Relaxed structures: P63mc BeO(10-10) on C2/c LaNbO4(110)

6 cells of BeO(10-10) on 2 of LaNbO4(110), with [1-210] along [001]; the film is strained by −1.5% and −4.7% in the plane and +1.4% along its normal. The learned potential PET-MAD placed the film on the substrate, for up to three pairs of terminations. DFT then relaxed up to 6 Å on each side of the interface, with the rest of the substrate held and the rest of the film rigid, and the same atoms of each slab alone.

The interface (84 Be, 16 La, 16 Nb and 148 O atoms), relaxed in r2SCAN+rVV10:
264
Lattice="5.1926 0 0 0.4083 12.7358 0 0 0 50.4" pbc="T T F"
O 4.103 0.055 7.399
O 1.711 6.423 7.399
La 0.149 4.524 7.723
La 2.949 10.892 7.723
O 0.99 2.34 8.035
O 3.79 8.708 8.035
O 3.648 2.993 8.326
O 1.256 9.361 8.326
Nb 5.071 0.952 8.662
Nb 2.678 7.32 8.662
O 4.016 5.997 8.978
O 1.623 12.365 8.978
O 1.329 4.521 9.632
O 4.129 10.889 9.632
Nb 2.545 3.083 9.846
Nb 5.345 9.451 9.846
O 4.008 1.132 10.25
O 1.616 7.499 10.25
O 1.476 1.827 10.798
O 4.277 8.195 10.798
O 3.725 3.812 11.075
O 1.333 10.18 11.075
La 5.108 5.913 11.198
La 2.716 12.281 11.198
La 4.915 2.206 12.475
La 2.523 8.574 12.475
O 1.142 4.269 12.552
O 3.942 10.637 12.552
O 3.453 6.265 12.982
O 1.061 12.633 12.982
O 3.249 0.564 13.304
O 0.857 6.932 13.304
Nb 2.319 4.959 13.806
Nb 5.119 11.327 13.806
O 3.496 3.548 14.044
O 1.103 9.916 14.044
O 0.938 2.141 14.601
O 3.738 8.509 14.601
Nb 2.115 0.73 14.839
Nb 4.915 7.098 14.839
O 1.184 5.125 15.34
O 3.985 11.493 15.34
O 3.78 5.792 15.662
O 1.388 12.16 15.662
O 3.292 1.42 16.093
O 0.899 7.788 16.093
La 4.711 3.483 16.169
La 2.319 9.851 16.169
O 0.734 1.858 17.541
La 2.115 6.162 17.465
O 3.534 8.226 17.541
La 4.915 12.53 17.465
O 3.045 3.853 17.971
O 0.653 10.221 17.971
O 0.449 4.52 18.294
O 3.249 10.888 18.294
Nb 1.911 2.548 18.795
Nb 4.711 8.916 18.795
O 3.087 1.137 19.033
O 0.695 7.505 19.033
O 3.33 6.097 19.59
O 0.938 12.465 19.59
Nb 4.507 4.686 19.828
Nb 2.115 11.054 19.828
O 0.776 2.714 20.33
O 3.576 9.082 20.33
O 3.372 3.381 20.652
O 0.98 9.749 20.652
La 4.346 1.071 21.134
O 0.491 5.376 21.082
O 3.292 11.744 21.082
La 1.813 7.445 21.167
La 1.747 3.796 22.423
O 2.381 1.431 22.529
La 4.556 10.084 22.557
O 0.698 12.089 22.573
O 2.904 6.035 22.815
O 5.254 7.848 22.909
O 5.037 2.45 23.113
Nb 1.645 0.132 23.626
O 3.21 11.449 23.949
O 0.298 5.207 23.984
Nb 4.231 6.591 23.987
O 2.978 8.626 24.44
O 2.881 3.653 24.615
Nb 4.268 2.391 24.816
O 0.472 0.632 25
O 0.481 9.927 24.977
O 3.073 1.015 25.157
O 3.649 6.337 25.73
Nb 1.882 9.09 25.842
La 4.571 11.865 25.937
La 1.557 5.081 25.978
O 5.226 2.934 26.33
O 1.071 7.365 26.361
O 2.522 10.789 26.609
Be 0.131 3.035 27.949
Be 0.416 7.382 27.917
O 2.67 0.237 28.04
O 2.896 8.758 28.02
O 0.044 0.196 28.075
O 2.818 4.531 28.091
O 0.285 4.603 28.115
O 0.358 8.935 28.073
Be 2.834 11.418 28.091
Be 2.93 7.264 28.25
Be 2.756 3.038 28.357
Be 0.399 11.527 28.599
Be 1.387 0.802 28.716
Be 3.935 0.792 28.789
O 1.421 2.417 28.804
O 4.06 2.413 28.838
Be 4.169 5.107 28.771
O 4.256 6.719 28.786
Be 4.228 9.309 28.782
Be 1.532 5.08 28.923
O 1.621 6.691 28.871
Be 1.632 9.301 28.891
O 4.223 10.911 28.88
O 1.688 10.896 29.046
O 1.365 0.32 30.424
O 3.958 0.303 30.421
Be 1.431 2.93 30.432
Be 4.066 2.955 30.43
O 1.522 4.544 30.449
O 4.116 4.567 30.399
Be 1.593 7.189 30.45
Be 4.217 7.199 30.411
O 1.64 8.786 30.45
O 4.227 8.805 30.403
Be 4.259 11.44 30.487
Be 1.726 11.46 30.541
Be 0.076 0.82 31.219
Be 2.67 0.828 31.217
O 0.138 2.434 31.244
O 2.741 2.439 31.227
Be 0.218 5.062 31.227
Be 2.837 5.063 31.229
O 0.288 6.675 31.243
O 2.898 6.677 31.232
Be 0.34 9.304 31.226
Be 2.948 9.293 31.235
O 0.384 10.926 31.265
O 2.999 10.913 31.291
O 0.071 0.312 32.786
O 2.668 0.312 32.786
Be 0.148 2.95 32.804
Be 2.744 2.95 32.804
O 0.207 4.557 32.786
O 2.804 4.557 32.786
Be 0.284 7.195 32.804
Be 2.88 7.195 32.804
O 0.343 8.803 32.786
O 2.94 8.803 32.786
Be 0.42 11.44 32.804
Be 3.017 11.44 32.804
Be 1.378 0.827 33.596
Be 3.975 0.827 33.596
O 1.437 2.435 33.613
O 4.034 2.435 33.613
Be 1.514 5.072 33.596
Be 4.111 5.072 33.596
O 1.573 6.68 33.613
O 4.17 6.68 33.613
Be 1.651 9.318 33.596
Be 4.247 9.318 33.596
O 1.709 10.926 33.613
O 4.306 10.926 33.613
O 1.369 0.312 35.148
O 3.966 0.312 35.148
O 1.506 4.557 35.148
O 4.102 4.557 35.148
O 1.642 8.803 35.148
O 4.238 8.803 35.148
Be 1.446 2.95 35.165
Be 4.042 2.95 35.165
Be 1.582 7.195 35.165
Be 4.178 7.195 35.165
Be 1.718 11.44 35.165
Be 4.315 11.44 35.165
Be 0.08 0.827 35.958
Be 2.676 0.827 35.958
O 0.139 2.435 35.975
O 2.736 2.435 35.975
Be 0.216 5.072 35.958
Be 2.813 5.072 35.958
O 0.275 6.68 35.975
O 2.872 6.68 35.975
Be 0.352 9.318 35.958
Be 2.949 9.318 35.958
O 0.411 10.926 35.975
O 3.008 10.926 35.975
O 0.071 0.312 37.51
O 2.668 0.312 37.51
Be 0.148 2.95 37.527
Be 2.744 2.95 37.527
O 0.207 4.557 37.51
O 2.804 4.557 37.51
Be 0.284 7.195 37.527
Be 2.88 7.195 37.527
O 0.343 8.803 37.51
O 2.94 8.803 37.51
Be 0.42 11.44 37.527
Be 3.017 11.44 37.527
Be 1.378 0.827 38.319
Be 3.975 0.827 38.319
O 1.437 2.435 38.337
O 4.034 2.435 38.337
Be 1.514 5.072 38.319
Be 4.111 5.072 38.319
O 1.573 6.68 38.337
O 4.17 6.68 38.337
Be 1.651 9.318 38.319
Be 4.247 9.318 38.319
O 1.709 10.926 38.337
O 4.306 10.926 38.337
O 1.371 0.31 39.867
O 3.967 0.31 39.867
Be 1.445 2.94 39.897
Be 4.041 2.94 39.897
O 1.507 4.555 39.867
O 4.103 4.555 39.867
Be 1.581 7.186 39.897
Be 4.177 7.186 39.897
O 1.643 8.8 39.867
O 4.239 8.8 39.867
Be 1.717 11.431 39.897
Be 4.313 11.431 39.897
Be 0.081 0.839 40.633
Be 2.677 0.839 40.633
Be 0.217 5.084 40.633
Be 2.813 5.084 40.633
Be 0.353 9.33 40.633
Be 2.949 9.33 40.633
O 0.138 2.433 40.691
O 2.734 2.433 40.691
O 0.274 6.678 40.691
O 2.87 6.678 40.691
O 0.41 10.924 40.691
O 3.007 10.924 40.691
O 0.076 0.308 42.239
O 2.672 0.308 42.239
O 0.212 4.553 42.239
O 2.808 4.553 42.239
O 0.348 8.798 42.239
O 2.944 8.798 42.239
Be 0.142 2.941 42.342
Be 2.739 2.941 42.342
Be 0.279 7.186 42.342
Be 2.875 7.186 42.342
Be 0.415 11.431 42.342
Be 3.011 11.431 42.342
Be 1.381 0.963 42.776
Be 3.977 0.963 42.776
Be 1.517 5.208 42.776
Be 4.113 5.208 42.776
Be 1.653 9.454 42.776
Be 4.249 9.454 42.776
O 1.435 2.424 43.04
O 4.031 2.424 43.04
O 1.571 6.67 43.04
O 4.167 6.67 43.04
O 1.707 10.915 43.04
O 4.303 10.915 43.04

The strained slab of P63mc BeO(10-10) alone (84 Be and 84 O atoms), relaxed in r2SCAN+rVV10:
168
Lattice="5.1926 0 0 0.4083 12.7358 0 0 0 28" pbc="T T F"
O 0.058 0.313 6.508
O 2.654 0.313 6.508
O 0.194 4.559 6.508
O 2.79 4.559 6.508
O 0.33 8.804 6.508
O 2.926 8.804 6.508
Be 0.139 3.099 6.76
Be 2.735 3.099 6.76
Be 0.275 7.344 6.76
Be 2.871 7.344 6.76
Be 0.411 11.589 6.76
Be 3.008 11.589 6.76
Be 1.362 0.832 7.199
Be 3.958 0.832 7.199
Be 1.498 5.077 7.199
Be 4.094 5.077 7.199
Be 1.634 9.322 7.199
Be 4.23 9.322 7.199
O 1.43 2.447 7.304
O 4.026 2.447 7.304
O 1.566 6.692 7.304
O 4.162 6.692 7.304
O 1.702 10.938 7.304
O 4.299 10.938 7.304
O 1.357 0.323 8.862
O 3.953 0.323 8.862
Be 1.436 2.97 8.916
Be 4.032 2.97 8.916
O 1.493 4.568 8.862
O 4.09 4.568 8.862
Be 1.572 7.215 8.916
Be 4.168 7.215 8.916
O 1.629 8.813 8.862
O 4.226 8.813 8.862
Be 1.708 11.461 8.916
Be 4.304 11.461 8.916
Be 0.067 0.826 9.658
Be 2.664 0.826 9.658
O 0.129 2.445 9.688
O 2.725 2.445 9.688
Be 0.203 5.071 9.658
Be 2.8 5.071 9.658
O 0.265 6.69 9.688
O 2.861 6.69 9.688
Be 0.34 9.316 9.658
Be 2.936 9.316 9.658
O 0.401 10.935 9.688
O 2.998 10.935 9.688
O 0.06 0.323 11.225
O 2.656 0.323 11.225
Be 0.137 2.961 11.242
Be 2.733 2.961 11.242
O 0.196 4.568 11.225
O 2.792 4.568 11.225
Be 0.273 7.206 11.242
Be 2.869 7.206 11.242
O 0.332 8.813 11.225
O 2.928 8.813 11.225
Be 0.409 11.451 11.242
Be 3.005 11.451 11.242
Be 1.367 0.838 12.034
Be 3.963 0.838 12.034
Be 1.503 5.083 12.034
Be 4.099 5.083 12.034
Be 1.639 9.329 12.034
Be 4.235 9.329 12.034
O 1.426 2.446 12.052
O 4.022 2.446 12.052
O 1.562 6.691 12.052
O 4.158 6.691 12.052
O 1.698 10.936 12.052
O 4.295 10.936 12.052
O 1.358 0.323 13.587
O 3.954 0.323 13.587
Be 1.435 2.961 13.604
Be 4.031 2.961 13.604
O 1.494 4.568 13.587
O 4.09 4.568 13.587
Be 1.571 7.206 13.604
Be 4.167 7.206 13.604
O 1.63 8.813 13.587
O 4.226 8.813 13.587
Be 1.707 11.451 13.604
Be 4.303 11.451 13.604
Be 0.069 0.838 14.396
Be 2.665 0.838 14.396
O 0.128 2.446 14.414
O 2.724 2.446 14.414
Be 0.205 5.083 14.396
Be 2.801 5.083 14.396
O 0.264 6.691 14.414
O 2.86 6.691 14.414
Be 0.341 9.329 14.396
Be 2.937 9.329 14.396
O 0.4 10.936 14.414
O 2.996 10.936 14.414
O 0.06 0.323 15.948
O 2.656 0.323 15.948
O 0.196 4.568 15.948
O 2.792 4.568 15.948
O 0.332 8.813 15.948
O 2.928 8.813 15.948
Be 0.137 2.961 15.965
Be 2.733 2.961 15.965
Be 0.273 7.206 15.965
Be 2.869 7.206 15.965
Be 0.409 11.451 15.965
Be 3.005 11.451 15.965
Be 1.367 0.838 16.758
Be 3.963 0.838 16.758
O 1.426 2.446 16.775
O 4.022 2.446 16.775
Be 1.503 5.083 16.758
Be 4.099 5.083 16.758
O 1.562 6.691 16.775
O 4.158 6.691 16.775
Be 1.639 9.329 16.758
Be 4.235 9.329 16.758
O 1.698 10.936 16.775
O 4.295 10.936 16.775
O 1.359 0.321 18.306
O 3.956 0.321 18.306
Be 1.433 2.951 18.335
Be 4.03 2.951 18.335
O 1.496 4.566 18.306
O 4.092 4.566 18.306
Be 1.569 7.197 18.335
Be 4.166 7.197 18.335
O 1.632 8.811 18.306
O 4.228 8.811 18.306
Be 1.706 11.442 18.335
Be 4.302 11.442 18.335
Be 0.07 0.85 19.071
Be 2.666 0.85 19.071
O 0.127 2.444 19.13
O 2.723 2.444 19.13
Be 0.206 5.095 19.071
Be 2.802 5.095 19.071
O 0.263 6.689 19.13
O 2.859 6.689 19.13
Be 0.342 9.34 19.071
Be 2.938 9.34 19.071
O 0.399 10.935 19.13
O 2.995 10.935 19.13
O 0.064 0.319 20.677
O 2.661 0.319 20.677
O 0.2 4.564 20.677
O 2.797 4.564 20.677
O 0.337 8.809 20.677
O 2.933 8.809 20.677
Be 0.131 2.952 20.781
Be 2.727 2.952 20.781
Be 0.267 7.197 20.781
Be 2.864 7.197 20.781
Be 0.403 11.442 20.781
Be 3 11.442 20.781
Be 1.369 0.974 21.214
Be 3.965 0.974 21.214
Be 1.505 5.219 21.214
Be 4.101 5.219 21.214
Be 1.641 9.465 21.214
Be 4.238 9.465 21.214
O 1.423 2.435 21.478
O 4.019 2.435 21.478
O 1.559 6.681 21.478
O 4.156 6.681 21.478
O 1.695 10.926 21.478
O 4.292 10.926 21.478
